Relaxed structures from a DFT study of a free-standing (001) film of 6 cation layers cut from θ (C2/m) Al2O3; indexed on a 11.8 × 2.9 × 5.6 Å cell, 2×1 cell, with 1 × (O added as a peroxide) on each face per 34 Å² cell

They can include metastable forms, forms that only their symmetry keeps from distorting, and reference structures, such as a clean host or a free molecule. Many lattices were held, and may come from another functional. Learned potentials proposed many of the starting structures, and made any amorphous part.

A film (24 Al and 38 O atoms), relaxed in r2SCAN+rVV10:
62
Lattice="5.8074 0 0 1.4518 5.8857 0 0 0 29.9" pbc="T T F"
O 2.9 1.999 7.02
O 2.918 3.445 7.343
O 5.845 3.349 7.448
O 5.803 0.079 7.797
Al 1.522 0.999 7.9
Al 4.261 0.973 7.902
O 4.336 5.708 7.989
Al 1.397 3.931 8.438
Al 4.452 3.905 8.425
O 4.34 2.131 9.243
O 1.474 2.125 9.258
O 2.875 4.191 9.779
O 5.823 4.185 9.847
Al 5.813 2.339 10.525
Al 2.899 2.35 10.527
O 2.904 0.49 10.818
O 5.805 0.491 10.799
Al 2.902 5.431 11.082
Al 5.807 5.445 11.114
O 1.452 2.69 11.664
O 4.354 2.697 11.654
O 2.902 5.053 12.804
O 5.808 5.051 12.82
Al 1.451 2.263 13.358
Al 4.354 2.268 13.352
O 2.905 1.323 13.629
O 5.804 1.322 13.626
Al 1.453 5.369 13.945
Al 4.353 5.372 13.944
O 1.453 3.553 14.596
O 4.355 3.553 14.599
O 2.906 5.538 15.301
O 5.808 5.538 15.304
Al 2.908 3.719 15.956
Al 5.808 3.722 15.955
O 2.904 1.883 16.271
O 5.812 1.883 16.274
Al 1.455 0.937 16.547
Al 4.358 0.942 16.542
O 1.453 4.041 17.079
O 4.359 4.039 17.096
O 1.457 0.51 18.246
O 4.358 0.517 18.236
Al 1.456 3.648 18.785
Al 4.361 3.663 18.818
O 2.907 2.718 19.083
O 5.812 2.717 19.101
Al 2.912 0.858 19.373
Al 5.805 0.869 19.375
O 1.44 4.909 20.053
O 4.388 4.903 20.121
O 4.338 1.083 20.642
O 1.471 1.077 20.657
Al 2.811 5.189 21.475
Al 5.865 5.162 21.463
O 2.929 3.386 21.911
Al 1.552 2.237 21.998
Al 4.291 2.209 22
O 5.816 3.13 22.103
O 1.417 5.744 22.453
O 4.345 5.649 22.557
O 2.912 1.21 22.88
